Relaxed structures from a DFT study of P on Sb's site in free-standing monolayer antimonene (buckled honeycomb)

They can include metastable forms and reference structures, such as a clean host or a free molecule. Learned potentials proposed many of the starting structures, and made any amorphous part.

A slab (PSb71, charge +2), relaxed in r2SCAN+rVV10:
72
Lattice="24.4254 0 0 -12.2127 21.153 0 0 0 18" pbc="T T F"
Sb -8.138 14.105 8.148
Sb -6.117 17.669 8.143
Sb 8.103 0.005 8.157
Sb 12.212 0.004 8.18
Sb 16.311 0.001 8.196
Sb 0.142 0.08 8.165
Sb 3.935 0.086 8.153
Sb 2.044 3.367 8.159
Sb -2.033 3.529 8.162
Sb 6.123 3.533 8.153
Sb 10.184 3.53 8.17
Sb 14.259 3.528 8.183
Sb 18.333 3.529 8.183
Sb -4.061 7.045 8.164
Sb 0.037 7.019 8.166
Sb 4.054 6.998 8.184
Sb 8.154 7.047 8.178
Sb 16.294 7.049 8.183
Sb 12.221 7.05 8.192
Sb -6.097 10.575 8.155
Sb -2.014 10.567 8.161
Sb 2.057 10.564 8.182
Sb 6.111 10.56 8.195
Sb 10.19 10.575 8.183
Sb 14.256 10.576 8.18
Sb -4.064 14.114 8.15
Sb 0.02 14.101 8.167
Sb 4.098 14.101 8.195
Sb 8.163 14.119 8.202
Sb 12.227 14.103 8.175
Sb -10.172 17.621 8.15
Sb -2.025 17.636 8.158
Sb 2.059 17.633 8.185
Sb 6.138 17.636 8.209
Sb 10.215 17.681 8.199
Sb 8.198 21.149 8.196
P 2.023 1.181 9.547
Sb 6.026 1.188 9.786
Sb 10.128 1.179 9.803
Sb 14.233 1.18 9.824
Sb 18.339 1.184 9.828
Sb 22.453 1.19 9.809
Sb 4.032 4.624 9.806
Sb 0.02 4.653 9.792
Sb 8.126 4.7 9.819
Sb 12.194 4.698 9.828
Sb 16.272 4.704 9.829
Sb 20.348 4.711 9.821
Sb -2.031 8.212 9.797
Sb 2.022 8.218 9.828
Sb 6.077 8.193 9.822
Sb 10.157 8.232 9.831
Sb 14.237 8.234 9.831
Sb 18.315 8.239 9.812
Sb -4.079 11.763 9.79
Sb -0.009 11.754 9.811
Sb 4.058 11.752 9.838
Sb 8.133 11.755 9.831
Sb 12.199 11.762 9.826
Sb 16.28 11.768 9.804
Sb -6.13 15.311 9.778
Sb -2.048 15.287 9.797
Sb 2.024 15.282 9.823
Sb 10.194 15.314 9.828
Sb 14.245 15.286 9.809
Sb -4.091 18.81 9.795
Sb -0.017 18.806 9.816
Sb 4.066 18.81 9.842
Sb -8.184 18.858 9.776
Sb 12.262 18.874 9.813
Sb 6.102 15.286 9.85
Sb 8.149 18.819 9.857

A slab (PSb71, charge +2, net moment 2 μB), relaxed in r2SCAN+rVV10:
72
Lattice="24.4254 0 0 -12.2127 21.153 0 0 0 18" pbc="T T F"
Sb 0.142 0.078 8.131
Sb 3.937 0.078 8.142
Sb 2.039 3.363 8.129
Sb 6.122 3.528 8.148
Sb 22.38 3.531 8.134
Sb 14.253 17.614 8.146
Sb 8.097 -0.002 8.181
Sb 12.2 0.003 8.198
Sb 16.297 0.004 8.187
Sb 20.403 -0.001 8.158
Sb 10.181 3.53 8.193
Sb 14.249 3.53 8.207
Sb 18.319 3.532 8.181
Sb 0.025 7.009 8.151
Sb 4.05 7.008 8.153
Sb 8.152 7.044 8.179
Sb 12.218 7.049 8.222
Sb 20.348 7.047 8.176
Sb 16.283 7.051 8.221
Sb -2.032 10.564 8.178
Sb 2.037 10.565 8.163
Sb 6.106 10.562 8.172
Sb 10.186 10.572 8.192
Sb 14.252 10.573 8.219
Sb 18.315 10.574 8.199
Sb -4.08 14.113 8.19
Sb -0.005 14.101 8.175
Sb 4.077 14.1 8.168
Sb 8.155 14.112 8.175
Sb 12.223 14.098 8.178
Sb 16.281 14.098 8.187
Sb -2.045 17.635 8.187
Sb 2.035 17.634 8.18
Sb 6.118 17.634 8.17
Sb -6.126 17.668 8.177
Sb 10.204 17.668 8.158
P 2.035 1.176 9.519
Sb 6.03 1.184 9.79
Sb 10.141 1.172 9.827
Sb 14.252 1.168 9.836
Sb 18.362 1.171 9.809
Sb 22.468 1.183 9.771
Sb 0.033 4.631 9.768
Sb 4.04 4.633 9.774
Sb 8.133 4.697 9.825
Sb 20.368 4.694 9.814
Sb -2.01 8.193 9.801
Sb 2.038 8.21 9.802
Sb 6.085 8.195 9.801
Sb 10.165 8.228 9.845
Sb 18.336 8.226 9.847
Sb 0.008 11.745 9.813
Sb 4.069 11.746 9.809
Sb -4.062 11.752 9.827
Sb 8.137 11.754 9.816
Sb 12.206 11.762 9.844
Sb -6.121 15.309 9.82
Sb -2.033 15.28 9.827
Sb 2.039 15.274 9.813
Sb 6.11 15.281 9.813
Sb 10.195 15.311 9.804
Sb 14.248 15.287 9.822
Sb -4.082 18.808 9.832
Sb -0.002 18.798 9.832
Sb 4.081 18.799 9.822
Sb 8.158 18.809 9.81
Sb -8.187 18.864 9.787
Sb 12.258 18.865 9.776
Sb 12.21 4.69 9.857
Sb 16.294 4.689 9.852
Sb 14.25 8.226 9.871
Sb 16.292 11.761 9.85

A slab (PSb71, charge +1, net moment 1 μB), relaxed in r2SCAN+rVV10:
72
Lattice="24.4254 0 0 -12.2127 21.153 0 0 0 18" pbc="T T F"
Sb 2.026 10.566 8.139
Sb 6.103 10.564 8.146
Sb -0.018 14.105 8.14
Sb 4.071 14.106 8.12
Sb 2.028 17.644 8.136
Sb 6.117 17.645 8.148
Sb 8.079 0.003 8.192
Sb 12.192 0.013 8.175
Sb 16.301 0.016 8.176
Sb 20.412 0.009 8.192
Sb 0.141 0.084 8.202
Sb 3.925 0.081 8.2
Sb 2.03 3.355 8.192
Sb 6.11 3.529 8.172
Sb 10.174 3.538 8.192
Sb 14.248 3.542 8.208
Sb 18.319 3.54 8.21
Sb 22.378 3.532 8.192
Sb 0.018 7.003 8.181
Sb 4.043 7.008 8.159
Sb 8.147 7.047 8.176
Sb 20.344 7.048 8.214
Sb 12.217 7.057 8.229
Sb 16.282 7.057 8.249
Sb -2.043 10.56 8.186
Sb 10.187 10.577 8.191
Sb 14.25 10.579 8.246
Sb 18.307 10.576 8.23
Sb -4.093 14.115 8.196
Sb 8.156 14.117 8.158
Sb 12.222 14.104 8.206
Sb 16.272 14.101 8.226
Sb -2.059 17.642 8.167
Sb 14.246 17.62 8.202
Sb -6.14 17.674 8.206
Sb 10.202 17.674 8.185
P 2.039 1.169 9.588
Sb 6.036 1.184 9.815
Sb 10.147 1.169 9.808
Sb 14.252 1.162 9.81
Sb 18.357 1.165 9.815
Sb 22.467 1.18 9.822
Sb 0.033 4.631 9.812
Sb 4.048 4.641 9.794
Sb 8.139 4.697 9.819
Sb 12.211 4.685 9.845
Sb 20.363 4.691 9.847
Sb -2.006 8.192 9.816
Sb 2.044 8.22 9.791
Sb 6.089 8.199 9.779
Sb 10.165 8.223 9.832
Sb -4.057 11.75 9.83
Sb 0.014 11.749 9.781
Sb 4.069 11.749 9.757
Sb 8.133 11.75 9.786
Sb -6.114 15.303 9.834
Sb -2.025 15.279 9.796
Sb 2.041 15.272 9.752
Sb 6.103 15.275 9.765
Sb 10.184 15.298 9.805
Sb -4.072 18.804 9.827
Sb 0.002 18.793 9.787
Sb 4.075 18.79 9.779
Sb 8.145 18.797 9.809
Sb 12.247 18.85 9.82
Sb -8.18 18.857 9.829
Sb 16.29 4.681 9.859
Sb 14.249 8.218 9.88
Sb 18.336 8.221 9.869
Sb 12.202 11.752 9.85
Sb 16.293 11.751 9.873
Sb 14.247 15.276 9.854

A slab (PSb71), relaxed in r2SCAN+rVV10:
72
Lattice="24.4254 0 0 -12.2127 21.153 0 0 0 18" pbc="T T F"
Sb 0.139 0.079 8.17
Sb 3.936 0.079 8.172
Sb 2.037 3.366 8.171
Sb 6.114 3.528 8.169
Sb 10.174 3.525 8.175
Sb 14.25 3.523 8.172
Sb 18.326 3.525 8.173
Sb 22.386 3.528 8.167
Sb -4.067 7.045 8.173
Sb 0.033 7.01 8.193
Sb 4.041 7.01 8.193
Sb 8.141 7.045 8.173
Sb 12.212 7.049 8.173
Sb 16.288 7.049 8.173
Sb -6.103 10.577 8.17
Sb -2.021 10.564 8.198
Sb 2.037 10.568 8.21
Sb 6.095 10.564 8.197
Sb 10.178 10.577 8.168
Sb 14.25 10.578 8.172
Sb -8.143 14.106 8.172
Sb -4.073 14.118 8.198
Sb 0 14.101 8.214
Sb 4.074 14.101 8.213
Sb 8.147 14.118 8.196
Sb 12.218 14.106 8.171
Sb -10.175 17.621 8.167
Sb -2.041 17.632 8.212
Sb 2.037 17.629 8.215
Sb 6.115 17.632 8.211
Sb -6.124 17.674 8.194
Sb 10.198 17.674 8.192
Sb -4.12 21.146 8.196
Sb -0.015 21.147 8.201
Sb 4.089 21.147 8.2
Sb 8.194 21.146 8.194
P 2.037 1.174 9.54
Sb 6.032 1.186 9.791
Sb 10.143 1.182 9.802
Sb 14.25 1.181 9.803
Sb 18.356 1.182 9.8
Sb 22.467 1.186 9.789
Sb 0.03 4.63 9.789
Sb 4.044 4.63 9.79
Sb 8.143 4.7 9.799
Sb 12.214 4.697 9.793
Sb 16.287 4.697 9.792
Sb 20.357 4.7 9.797
Sb -2.022 8.192 9.798
Sb 2.037 8.212 9.827
Sb 6.096 8.192 9.798
Sb 10.175 8.227 9.79
Sb 14.25 8.226 9.79
Sb 18.324 8.227 9.791
Sb -4.075 11.748 9.8
Sb 0.001 11.745 9.829
Sb 4.074 11.745 9.828
Sb 8.149 11.748 9.798
Sb 12.212 11.754 9.789
Sb 16.288 11.754 9.79
Sb -6.129 15.303 9.799
Sb -2.04 15.279 9.83
Sb 2.037 15.276 9.833
Sb 6.114 15.279 9.828
Sb 10.203 15.303 9.797
Sb 14.25 15.277 9.796
Sb -4.082 18.809 9.829
Sb -0.003 18.806 9.831
Sb 4.078 18.806 9.83
Sb 8.156 18.809 9.827
Sb -8.187 18.862 9.79
Sb 12.261 18.862 9.789

A slab (PSb71), relaxed in r2SCAN+rVV10:
72
Lattice="24.4254 0 0 -12.2127 21.153 0 0 0 18" pbc="T T F"
Sb 5.935 3.185 7.503
Sb -8.146 20.87 7.708
Sb -3.972 21.004 7.74
Sb 2.966 3.264 7.832
Sb 12.291 0.039 7.933
Sb 0.306 0.161 7.892
Sb 14.283 17.446 7.902
Sb -6.066 17.503 7.904
Sb -1.973 17.567 7.939
Sb 9.967 3.532 7.964
Sb 2.12 17.672 8.028
Sb 10.259 17.672 8
Sb 16.437 0.075 8.07
Sb 20.608 0.14 8.121
Sb 14.246 3.547 8.092
Sb 12.111 7.028 8.113
Sb 12.178 13.979 8.087
Sb 16.285 13.99 8.126
Sb 6.216 17.698 8.082
Sb 18.489 3.602 8.228
Sb 7.865 7.037 8.154
Sb 16.273 7.062 8.233
Sb 10.059 10.482 8.205
Sb 14.204 10.516 8.211
Sb -4.06 14.051 8.154
Sb 0.025 14.116 8.184
Sb 8.131 14.078 8.179
Sb 4.124 14.151 8.218
Sb 18.327 10.53 8.33
Sb -4.009 7.115 8.445
Sb 5.965 10.505 8.407
Sb -2.051 10.632 8.434
Sb 2.008 10.702 8.436
Sb -1.566 3.721 8.474
Sb 3.732 7.011 8.659
Sb -0.041 7.252 8.731
P 2.421 1.071 9.112
Sb 6.107 0.969 9.247
Sb 10.126 1.118 9.473
Sb 7.673 4.505 9.471
Sb -8.12 18.667 9.491
Sb -4.041 18.757 9.481
Sb 12.404 18.892 9.48
Sb 14.296 1.164 9.644
Sb 12.057 4.631 9.645
Sb 0.012 18.845 9.557
Sb 18.487 1.197 9.747
Sb 14.215 15.206 9.664
Sb -6.117 15.284 9.681
Sb -2.034 15.344 9.711
Sb 10.235 15.328 9.678
Sb 2.057 15.393 9.744
Sb 4.145 18.865 9.665
Sb 8.29 18.885 9.666
Sb 22.767 1.169 9.752
Sb 16.295 4.675 9.781
Sb 10.018 8.077 9.761
Sb 14.14 8.149 9.804
Sb 12.125 11.679 9.787
Sb 16.223 11.716 9.849
Sb 6.171 15.393 9.777
Sb 20.544 4.691 9.946
Sb 8.111 11.742 9.865
Sb -4.13 11.841 9.943
Sb 6.012 8.125 10.042
Sb 18.248 8.19 9.967
Sb -0.034 11.924 9.991
Sb 4.063 11.916 9.993
Sb 2.98 4.701 10.242
Sb -2.168 8.405 10.202
Sb 1.968 8.539 10.264
Sb 0.065 5.04 10.497

A slab (PSb71), relaxed in HSE06:
72
Lattice="24.4802 0 0 -12.2401 21.2005 0 0 0 18" pbc="T T F"
Sb 8.106 -0.002 8.175
Sb 12.225 0.004 8.169
Sb 16.34 0.004 8.179
Sb 20.454 -0.002 8.194
Sb 0.146 0.083 8.191
Sb 3.931 0.083 8.183
Sb 2.039 3.364 8.185
Sb 6.127 3.539 8.171
Sb 10.198 3.543 8.183
Sb 14.282 3.543 8.193
Sb 18.365 3.542 8.199
Sb 22.432 3.538 8.186
Sb 0.027 7.022 8.193
Sb 4.053 7.023 8.188
Sb 8.166 7.064 8.193
Sb 12.243 7.071 8.226
Sb 16.32 7.07 8.231
Sb 20.395 7.062 8.205
Sb -2.036 10.583 8.191
Sb 2.041 10.586 8.178
Sb 6.117 10.585 8.189
Sb 10.208 10.599 8.21
Sb 14.281 10.601 8.239
Sb 18.353 10.597 8.212
Sb -4.094 14.145 8.188
Sb -0.005 14.129 8.162
Sb 4.088 14.13 8.166
Sb 8.175 14.147 8.196
Sb 12.248 14.132 8.213
Sb 16.311 14.132 8.21
Sb -6.148 17.711 8.189
Sb -2.053 17.672 8.166
Sb 2.042 17.672 8.157
Sb 6.135 17.673 8.179
Sb 10.227 17.712 8.201
Sb 14.279 17.656 8.191
P 2.042 1.178 9.553
Sb 6.049 1.187 9.773
Sb 10.166 1.177 9.771
Sb 14.279 1.173 9.777
Sb 18.393 1.176 9.788
Sb 22.514 1.186 9.789
Sb 0.031 4.643 9.787
Sb 4.053 4.642 9.779
Sb 8.158 4.707 9.797
Sb 12.237 4.699 9.809
Sb 16.321 4.699 9.818
Sb 20.403 4.708 9.813
Sb -2.021 8.216 9.794
Sb 2.042 8.236 9.799
Sb 6.103 8.214 9.787
Sb 10.19 8.245 9.82
Sb 14.279 8.242 9.843
Sb 18.37 8.246 9.827
Sb -4.075 11.781 9.796
Sb 0.005 11.779 9.781
Sb 4.076 11.778 9.781
Sb 8.156 11.779 9.797
Sb 12.233 11.784 9.832
Sb 16.328 11.785 9.832
Sb -6.134 15.344 9.793
Sb -2.037 15.318 9.775
Sb 2.04 15.313 9.76
Sb 6.117 15.316 9.784
Sb 10.216 15.342 9.802
Sb 14.281 15.317 9.822
Sb -0.003 18.844 9.766
Sb 4.081 18.843 9.775
Sb 8.166 18.85 9.805
Sb -8.202 18.907 9.786
Sb -4.085 18.851 9.788
Sb 12.285 18.906 9.793

A slab (PSb71, charge -1, net moment 1 μB), relaxed in r2SCAN+rVV10:
72
Lattice="24.4254 0 0 -12.2127 21.153 0 0 0 18" pbc="T T F"
Sb 2.777 3.108 7.623
Sb 5.947 3.323 7.594
Sb 0.201 0.048 7.895
Sb 12.243 0.039 7.937
Sb 10.087 3.542 7.902
Sb -8.173 20.963 7.866
Sb -4.108 21.11 7.914
Sb 16.417 0.063 8.009
Sb 14.353 3.555 7.999
Sb 7.947 7.014 8.027
Sb 12.161 7.027 8.024
Sb 14.311 17.491 7.998
Sb -2.029 17.641 8.023
Sb 10.236 17.612 7.99
Sb 2.089 17.676 7.997
Sb 6.202 17.682 8.009
Sb 20.57 0.118 8.08
Sb 10.121 10.501 8.102
Sb 8.13 14.034 8.081
Sb 12.211 14.003 8.086
Sb -0.006 14.147 8.134
Sb 4.111 14.139 8.098
Sb -6.082 17.573 8.06
Sb 18.547 3.596 8.158
Sb 16.308 7.07 8.182
Sb 5.975 10.445 8.233
Sb 14.243 10.539 8.182
Sb 16.301 14.026 8.187
Sb -4.078 14.098 8.196
Sb -6.085 10.552 8.322
Sb -2.069 10.648 8.348
Sb 1.995 10.686 8.269
Sb -1.553 3.691 8.406
Sb 3.748 6.925 8.429
Sb -4.004 7.102 8.396
Sb -0.057 7.208 8.594
P 2.224 1.085 9.11
Sb 6.007 1.168 9.418
Sb 7.901 4.554 9.445
Sb 10.136 1.19 9.504
Sb 12.324 18.828 9.529
Sb 14.298 1.187 9.573
Sb 12.188 4.635 9.559
Sb 10.054 8.093 9.646
Sb 10.188 15.266 9.646
Sb -8.144 18.719 9.643
Sb -4.057 18.825 9.633
Sb 0.032 18.863 9.583
Sb 4.144 18.85 9.604
Sb 8.257 18.855 9.618
Sb 18.457 1.195 9.686
Sb 22.706 1.155 9.717
Sb 16.369 4.666 9.707
Sb 14.16 8.147 9.737
Sb 8.095 11.679 9.728
Sb 12.142 11.682 9.743
Sb 14.215 15.223 9.715
Sb -2.025 15.365 9.731
Sb 2.071 15.368 9.672
Sb 6.161 15.353 9.668
Sb 6.003 8.055 9.848
Sb 4.073 11.862 9.818
Sb -6.117 15.305 9.771
Sb 20.586 4.677 9.895
Sb 18.269 8.191 9.927
Sb 16.238 11.716 9.857
Sb -4.101 11.842 9.926
Sb -0.012 11.9 9.877
Sb 2.946 4.613 9.982
Sb -2.13 8.404 10.101
Sb 2.006 8.481 10.054
Sb 0.056 5.04 10.406

A slab (PSb71, charge -1, net moment 1 μB), relaxed in r2SCAN+rVV10:
72
Lattice="24.4254 0 0 -12.2127 21.153 0 0 0 18" pbc="T T F"
Sb 12.277 20.827 7.693
Sb 2.998 0.042 8.055
Sb 14.183 17.355 8.081
Sb 10.087 17.452 8.073
Sb 20.558 0.008 8.159
Sb 6.055 17.64 8.189
Sb -6.219 17.771 8.193
Sb 16.349 0.021 8.297
Sb 18.393 3.517 8.324
Sb -1.82 3.555 8.306
Sb 8.126 14.026 8.301
Sb 12.179 13.953 8.349
Sb 16.26 13.998 8.327
Sb 4.03 14.122 8.297
Sb -4.129 14.161 8.34
Sb -0.07 14.16 8.338
Sb 1.945 17.686 8.304
Sb 12.169 0.063 8.424
Sb -3.987 7.009 8.441
Sb 18.344 10.514 8.44
Sb -2.036 10.59 8.431
Sb 2.006 10.616 8.432
Sb 6.125 10.584 8.439
Sb -2.169 17.751 8.362
Sb 7.895 0.164 8.508
Sb 10.16 3.544 8.549
Sb 14.276 3.534 8.452
Sb 16.327 7.025 8.494
Sb 4.098 7.177 8.52
Sb 10.177 10.5 8.516
Sb 14.258 10.507 8.516
Sb 6.083 3.598 8.63
Sb 0.102 7.013 8.555
Sb 8.152 7.037 8.582
Sb 12.228 7.021 8.579
Sb 2.28 3.491 8.716
Sb 12.162 18.691 9.546
Sb 22.822 1.033 9.635
Sb -8.437 18.908 9.644
Sb 8.18 18.777 9.724
Sb 18.503 1.117 9.854
Sb 10.146 15.248 9.874
Sb 14.211 15.188 9.906
Sb 2.005 15.33 9.912
Sb 6.103 15.319 9.851
Sb -6.22 15.418 9.855
Sb -2.104 15.365 9.947
Sb 4.063 18.802 9.87
Sb 14.328 1.141 9.992
Sb 16.386 4.626 10.038
Sb 20.489 4.576 9.953
Sb -4.086 11.821 10.003
Sb -0.027 11.85 10.013
Sb 4.066 11.826 9.988
Sb 8.133 11.784 10.049
Sb -0.069 18.836 9.978
Sb -4.266 18.878 9.962
Sb 10.069 1.149 10.082
P 3 1.471 10.109
Sb 12.259 4.64 10.149
Sb -1.998 8.234 10.074
Sb 18.404 8.173 10.079
Sb 2.063 8.335 10.14
Sb 6.13 8.313 10.144
Sb 12.207 11.712 10.1
Sb 16.33 11.728 10.053
Sb 0.053 4.64 10.167
Sb 8.161 4.696 10.224
Sb 4.165 4.93 10.247
Sb 10.188 8.203 10.196
Sb 14.307 8.176 10.158
Sb 5.75 1.339 10.307

A slab (PSb71, charge -1, net moment 1 μB), relaxed in r2SCAN+rVV10:
72
Lattice="24.4254 0 0 -12.2127 21.153 0 0 0 18" pbc="T T F"
Sb 14.25 3.537 8.139
Sb 10.192 10.569 8.125
Sb 18.307 10.568 8.145
Sb 0.124 0.07 8.189
Sb 3.952 0.072 8.194
Sb 2.04 3.38 8.184
Sb 6.116 3.526 8.229
Sb 10.157 3.522 8.21
Sb 18.342 3.527 8.199
Sb 22.385 3.527 8.227
Sb -4.061 7.031 8.205
Sb 0.038 7.002 8.218
Sb 4.038 7.004 8.218
Sb 8.133 7.029 8.199
Sb 12.218 7.051 8.172
Sb 16.285 7.054 8.177
Sb -2.008 10.548 8.171
Sb 6.078 10.543 8.162
Sb 2.038 10.551 8.211
Sb 14.255 10.572 8.173
Sb -8.15 14.119 8.207
Sb -4.08 14.139 8.178
Sb 0.002 14.105 8.22
Sb 4.068 14.102 8.21
Sb 8.157 14.138 8.15
Sb 12.23 14.119 8.19
Sb -10.174 17.621 8.231
Sb -2.056 17.644 8.231
Sb 2.033 17.626 8.222
Sb 6.129 17.642 8.203
Sb -6.127 17.685 8.235
Sb 10.206 17.688 8.213
Sb -4.125 21.145 8.241
Sb -0.041 21.143 8.185
Sb 4.11 21.146 8.167
Sb 8.208 21.146 8.218
P 2.037 1.176 9.534
Sb 14.256 1.183 9.747
Sb -4.073 11.748 9.748
Sb 8.152 11.752 9.727
Sb 6.013 1.174 9.837
Sb 10.162 1.169 9.827
Sb 18.337 1.168 9.805
Sb 22.482 1.167 9.828
Sb 0.053 4.623 9.823
Sb 4.022 4.623 9.824
Sb 8.146 4.704 9.847
Sb 12.231 4.692 9.786
Sb 16.271 4.687 9.785
Sb 20.353 4.7 9.844
Sb -2.017 8.212 9.808
Sb 6.093 8.214 9.806
Sb 10.178 8.246 9.777
Sb 14.25 8.226 9.799
Sb 18.321 8.243 9.79
Sb -0.01 11.736 9.817
Sb 4.086 11.734 9.811
Sb 12.194 11.745 9.775
Sb 16.299 11.742 9.789
Sb -6.109 15.294 9.818
Sb -2.052 15.271 9.827
Sb 2.04 15.275 9.838
Sb 6.131 15.274 9.801
Sb 10.181 15.291 9.793
Sb 14.246 15.272 9.843
Sb -0.004 18.82 9.832
Sb 4.084 18.82 9.812
Sb 8.156 18.807 9.848
Sb -8.183 18.884 9.835
Sb 12.251 18.883 9.827
Sb 2.039 8.213 9.852
Sb -4.081 18.809 9.875

A slab (PSb71, charge -2), relaxed in r2SCAN+rVV10:
72
Lattice="24.4254 0 0 -12.2127 21.153 0 0 0 18" pbc="T T F"
Sb -2.036 3.533 8.111
Sb 10.17 3.526 8.147
Sb -8.139 14.096 8.14
Sb 6.117 17.635 8.136
Sb 14.248 17.621 8.08
Sb -6.114 17.672 8.115
Sb 8.08 0.008 8.233
Sb 12.205 0.006 8.237
Sb 20.398 0.01 8.204
Sb 0.161 0.095 8.19
Sb 16.303 0.065 8.201
Sb 3.945 0.173 8.172
Sb 2.116 3.337 8.194
Sb 6.053 3.501 8.219
Sb 14.303 3.51 8.221
Sb 18.268 3.508 8.21
Sb 0.035 7.021 8.165
Sb 8.134 7.047 8.154
Sb -4.068 7.056 8.173
Sb 12.22 7.055 8.166
Sb 10.185 10.63 8.217
Sb 4.069 14.094 8.172
Sb 8.203 14.087 8.202
Sb 12.167 14.064 8.194
Sb -2.042 17.612 8.25
Sb 2.028 17.63 8.162
Sb 10.204 17.662 8.2
Sb 4.04 6.997 8.262
Sb 16.294 7.04 8.262
Sb -6.085 10.584 8.273
Sb -2.032 10.63 8.281
Sb 2.017 10.576 8.282
Sb 6.103 10.568 8.253
Sb 14.244 10.585 8.251
Sb -4.018 14.07 8.258
Sb -0.054 14.067 8.268
P 2.053 1.181 9.578
Sb 14.291 15.324 9.743
Sb -8.182 18.798 9.71
Sb 6.013 1.184 9.847
Sb 10.141 1.204 9.805
Sb 14.27 1.183 9.845
Sb 18.345 1.185 9.832
Sb 22.471 1.211 9.763
Sb -0.021 4.662 9.752
Sb 8.183 4.724 9.782
Sb 12.166 4.717 9.78
Sb 20.415 4.712 9.772
Sb -2.007 8.129 9.803
Sb 6.117 8.182 9.822
Sb 10.169 8.18 9.78
Sb 14.229 8.216 9.835
Sb 18.351 8.211 9.847
Sb 4.075 11.776 9.844
Sb 8.162 11.77 9.848
Sb 16.284 11.793 9.831
Sb 2.086 15.311 9.802
Sb 6.08 15.309 9.769
Sb 10.201 15.294 9.825
Sb -6.177 15.355 9.761
Sb -4.113 18.795 9.811
Sb 0.016 18.796 9.824
Sb 4.082 18.766 9.764
Sb 8.137 18.8 9.791
Sb 12.291 18.849 9.75
Sb 4.036 4.612 9.866
Sb 16.29 4.675 9.875
Sb 2.012 8.198 9.854
Sb -4.059 11.764 9.913
Sb -0.011 11.759 9.92
Sb 12.194 11.771 9.862
Sb -2.041 15.27 9.899

A slab (PSb71, charge -2), relaxed in r2SCAN+rVV10:
72
Lattice="24.4254 0 0 -12.2127 21.153 0 0 0 18" pbc="T T F"
Sb 11.906 20.977 7.835
Sb 4.085 14.101 8.045
Sb 12.191 0.035 8.13
Sb 16.308 0.036 8.141
Sb 4.086 7.055 8.149
Sb 2.025 10.532 8.124
Sb 6.124 10.541 8.12
Sb -0.027 14.086 8.077
Sb 8.184 14.107 8.129
Sb -2.078 17.642 8.126
Sb 2.041 17.643 8.05
Sb 6.177 17.671 8.103
Sb 8.153 0.011 8.154
Sb 20.447 0.063 8.234
Sb 6.042 3.489 8.183
Sb 10.163 3.537 8.214
Sb 8.145 7.034 8.209
Sb -2.048 10.539 8.202
Sb 10.194 10.567 8.245
Sb -4.108 14.108 8.199
Sb 10.277 17.679 8.228
Sb -2.022 3.536 8.283
Sb 14.248 3.544 8.256
Sb 18.311 3.512 8.286
Sb 0.051 6.956 8.259
Sb 20.348 7.014 8.311
Sb 12.233 7.062 8.303
Sb 16.282 7.061 8.341
Sb 14.257 10.568 8.334
Sb 18.296 10.561 8.298
Sb 12.198 14.102 8.272
Sb 16.25 14.113 8.303
Sb -10.16 17.634 8.274
Sb -6.161 17.719 8.255
Sb 3.78 0.137 8.42
Sb 2.009 3.203 8.422
Sb 2.038 15.278 9.644
Sb 0.014 11.77 9.736
Sb 4.075 11.762 9.68
Sb -2.013 15.279 9.735
Sb 6.105 15.291 9.677
Sb 0.01 18.801 9.687
Sb 4.082 18.793 9.683
Sb 14.259 1.132 9.776
Sb 22.557 1.125 9.784
Sb 6.036 1.151 9.804
Sb 10.168 1.159 9.782
Sb 4.015 4.654 9.803
Sb 8.078 4.666 9.8
Sb -1.982 8.196 9.845
Sb 2.087 8.225 9.794
Sb 6.088 8.229 9.775
Sb -4.046 11.766 9.834
Sb 8.11 11.784 9.763
Sb 10.129 15.249 9.847
Sb -6.106 15.337 9.839
Sb -4.047 18.846 9.796
Sb 8.184 18.826 9.779
Sb 12.255 18.969 9.778
Sb 18.269 1.147 9.86
Sb 0.017 4.635 9.928
Sb 12.187 4.679 9.868
Sb 16.282 4.669 9.91
Sb 20.351 4.655 9.914
Sb 10.145 8.218 9.863
Sb 18.339 8.227 9.935
Sb 12.184 11.768 9.899
Sb 16.293 11.769 9.93
Sb 14.207 15.296 9.903
Sb -8.19 18.846 9.923
Sb 14.246 8.227 9.956
P 2.611 1.505 10.165

A slab (PSb71, charge -2), relaxed in r2SCAN+rVV10:
72
Lattice="24.4254 0 0 -12.2127 21.153 0 0 0 18" pbc="T T F"
Sb 16.294 0.01 8.044
Sb 18.318 3.533 8.041
Sb 8.158 14.111 8.041
Sb 2.079 3.36 8.147
Sb -2.028 3.512 8.146
Sb 14.251 3.525 8.069
Sb 10.184 10.583 8.067
Sb 12.226 14.101 8.068
Sb 6.136 17.646 8.119
Sb 10.22 17.741 8.14
Sb 8.26 21.128 8.128
Sb 0.107 0.056 8.177
Sb 3.954 0.112 8.174
Sb 6.113 3.522 8.189
Sb 10.163 3.497 8.227
Sb 0.066 7.02 8.217
Sb 8.116 7.049 8.212
Sb -4.078 7.063 8.168
Sb 12.229 7.06 8.162
Sb 16.29 7.11 8.171
Sb 6.04 10.522 8.217
Sb -2.011 10.58 8.178
Sb 14.305 10.557 8.183
Sb 18.287 10.562 8.212
Sb -8.131 14.095 8.211
Sb -4.058 14.128 8.207
Sb -0.019 14.097 8.218
Sb 4.055 14.076 8.2
Sb -10.178 17.637 8.19
Sb 1.997 17.636 8.216
Sb -0.085 21.121 8.247
Sb 4.052 7.054 8.276
Sb 2.076 10.538 8.275
Sb -6.099 17.697 8.271
Sb -2.052 17.687 8.317
Sb -4.077 21.13 8.315
P 2.047 1.188 9.516
Sb 14.327 1.208 9.706
Sb 18.3 1.203 9.658
Sb 16.291 4.634 9.696
Sb 20.331 4.678 9.721
Sb 10.186 8.263 9.745
Sb 8.204 11.802 9.694
Sb 12.156 11.788 9.71
Sb 10.185 15.246 9.671
Sb 6.148 15.284 9.712
Sb 4.1 18.84 9.718
Sb 5.976 1.219 9.837
Sb 22.456 1.167 9.778
Sb 0.042 4.61 9.759
Sb 4.038 4.571 9.813
Sb 8.142 4.704 9.825
Sb 12.25 4.693 9.751
Sb -2.021 8.198 9.779
Sb 14.256 8.228 9.809
Sb 18.319 8.222 9.818
Sb 16.284 11.744 9.839
Sb -4.031 11.766 9.796
Sb -0.041 11.764 9.839
Sb -6.117 15.297 9.827
Sb 2.041 15.278 9.816
Sb 14.216 15.265 9.764
Sb 8.161 18.815 9.771
Sb -8.2 18.888 9.807
Sb 12.233 18.87 9.8
Sb 10.165 1.179 9.903
Sb 2.039 8.21 9.909
Sb 6.1 8.216 9.871
Sb 4.088 11.75 9.87
Sb -2.04 15.226 9.867
Sb 0.011 18.821 9.903
Sb -4.081 18.817 9.959
